Relaxed structures: Im-3m Na(100) on Pm-3m TmMg(100)

4 cells of Na(100) on 5 of TmMg(100), with [010] along [012]; the film is strained by −0.1% and −0.1% in the plane and +0.8% along its normal. The learned potential PET-MAD placed the film on the substrate, for up to three pairs of terminations. DFT then relaxed up to 6 Å on each side of the interface, with the rest of the substrate held and the rest of the film rigid, and the same atoms of each slab alone.

The interface (Mg20Na24Tm20), relaxed in r2SCAN+rVV10:
64
Lattice="3.7361 7.4722 0 -7.4722 3.7361 0 0 0 40.32" pbc="T T F"
Mg -1.868 1.868 6.89
Mg -5.604 5.604 6.89
Mg -1.868 5.604 6.89
Mg 1.868 5.604 6.89
Mg -1.868 9.341 6.89
Tm -0.002 0 8.886
Tm -3.738 3.736 8.886
Tm -0.002 3.737 8.886
Tm -3.738 7.473 8.886
Tm -0.002 7.473 8.886
Mg -1.867 1.868 10.834
Mg -5.603 5.604 10.834
Mg -1.867 5.604 10.834
Mg 1.87 5.604 10.834
Mg -1.867 9.34 10.834
Tm 0 0 12.744
Tm -3.736 3.736 12.744
Tm 0 3.736 12.744
Tm -3.736 7.472 12.744
Tm 0 7.472 12.744
Mg -1.868 1.868 14.612
Mg -5.604 5.604 14.612
Mg -1.868 5.604 14.612
Mg 1.868 5.604 14.612
Mg -1.868 9.34 14.612
Tm -0.006 0.002 16.436
Tm -3.733 3.744 16.436
Tm 0.001 3.735 16.425
Tm -3.738 7.467 16.436
Tm 0.007 7.471 16.436
Mg -1.864 9.341 18.235
Mg -1.868 1.882 18.262
Mg -5.617 5.604 18.26
Mg -1.853 5.604 18.258
Mg 1.867 5.593 18.257
Tm 0.002 3.741 20.037
Tm -3.762 3.756 20.06
Tm 3.719 7.442 20.054
Tm -3.706 7.455 20.051
Tm 0.02 7.499 20.061
Na -1.972 2.059 22.635
Na -5.803 5.5 22.631
Na 2.004 5.387 22.655
Na -1.671 5.738 22.657
Na -1.862 9.352 23.242
Na -0.068 3.697 25.21
Na -3.772 5.489 25.184
Na 1.625 7.443 25.165
Na -6.614 4.445 27.096
Na -4.599 8.399 27.11
Na -3.022 2.703 27.203
Na -1.086 6.606 27.216
Na -0.099 3.675 29.484
Na -3.835 5.543 29.484
Na 1.769 7.411 29.484
Na -1.967 9.279 29.484
Na -2.91 2.73 31.576
Na -6.646 4.598 31.576
Na -1.041 6.466 31.576
Na -4.778 8.334 31.576
Na -0.105 3.668 33.698
Na -3.842 5.536 33.698
Na 1.763 7.404 33.698
Na -1.973 9.272 33.698

The strained slab of Im-3m Na(100) alone (Na24), relaxed in r2SCAN+rVV10:
24
Lattice="3.7361 7.4722 0 -7.4722 3.7361 0 0 0 24" pbc="T T F"
Na -2.901 2.754 6.553
Na -6.635 4.623 6.55
Na -1.028 6.489 6.553
Na -4.761 8.356 6.551
Na -0.097 3.686 8.692
Na -3.835 5.553 8.695
Na 1.772 7.421 8.692
Na -1.967 9.291 8.694
Na -2.901 2.748 10.867
Na -6.64 4.619 10.868
Na -1.033 6.487 10.866
Na -4.77 8.354 10.867
Na -0.1 3.684 13.063
Na -3.836 5.552 13.063
Na 1.769 7.42 13.063
Na -1.968 9.288 13.063
Na -2.91 2.739 15.155
Na -6.646 4.607 15.155
Na -1.042 6.476 15.155
Na -4.778 8.344 15.155
Na -0.106 3.677 17.277
Na -3.842 5.545 17.277
Na 1.762 7.413 17.277
Na -1.974 9.281 17.277

The interface (Mg20Na24Tm20), relaxed in r2SCAN+rVV10:
64
Lattice="3.7361 7.4722 0 -7.4722 3.7361 0 0 0 40.32" pbc="T T F"
Tm -0.003 0.002 7.206
Tm -3.739 3.739 7.206
Tm -0.003 3.739 7.206
Tm -3.739 7.475 7.206
Tm -0.003 7.475 7.206
Mg -1.869 1.871 9.086
Mg -5.605 5.608 9.086
Mg -1.869 5.608 9.086
Mg 1.867 5.608 9.086
Mg -1.869 9.344 9.086
Tm -3.742 3.738 11.02
Tm -0.006 3.738 11.02
Tm -3.742 7.474 11.02
Tm -0.006 7.474 11.02
Tm 3.73 7.474 11.02
Mg -1.868 1.868 12.962
Mg -5.604 5.604 12.962
Mg -1.868 5.604 12.962
Mg 1.868 5.604 12.962
Mg -1.868 9.34 12.962
Tm 0 0 14.83
Tm -3.736 3.736 14.83
Tm 0 3.736 14.83
Tm -3.736 7.472 14.83
Tm 0 7.472 14.83
Mg -1.863 1.868 16.628
Mg -5.604 5.609 16.628
Mg -1.868 5.6 16.627
Mg 1.864 5.605 16.628
Mg -1.868 9.34 16.632
Tm -7.463 3.737 18.463
Tm -3.735 3.728 18.464
Tm 0 3.737 18.479
Tm -3.737 7.48 18.462
Tm -0.007 7.471 18.464
Mg -1.825 1.84 20.439
Mg -5.576 5.647 20.439
Mg -1.896 5.566 20.44
Mg 1.831 5.631 20.438
Mg -1.87 9.337 20.383
Na -3.665 3.558 22.459
Na -7.293 3.809 22.466
Na -0.172 7.4 22.465
Na -3.809 7.651 22.47
Na -0.001 3.737 23.143
Na -3.713 5.597 25.008
Na 1.873 7.476 25.015
Na -1.858 9.341 25.046
Na -6.571 4.835 26.945
Na -4.826 8.357 26.941
Na -2.631 2.848 26.956
Na -0.881 6.381 26.956
Na 0.009 3.737 29.311
Na -3.727 5.605 29.311
Na 1.877 7.473 29.311
Na -1.859 9.341 29.311
Na -2.801 2.792 31.403
Na -6.537 4.66 31.403
Na -0.933 6.528 31.403
Na -4.669 8.396 31.403
Na 0.003 3.73 33.525
Na -3.733 5.598 33.525
Na 1.871 7.466 33.525
Na -1.865 9.334 33.525
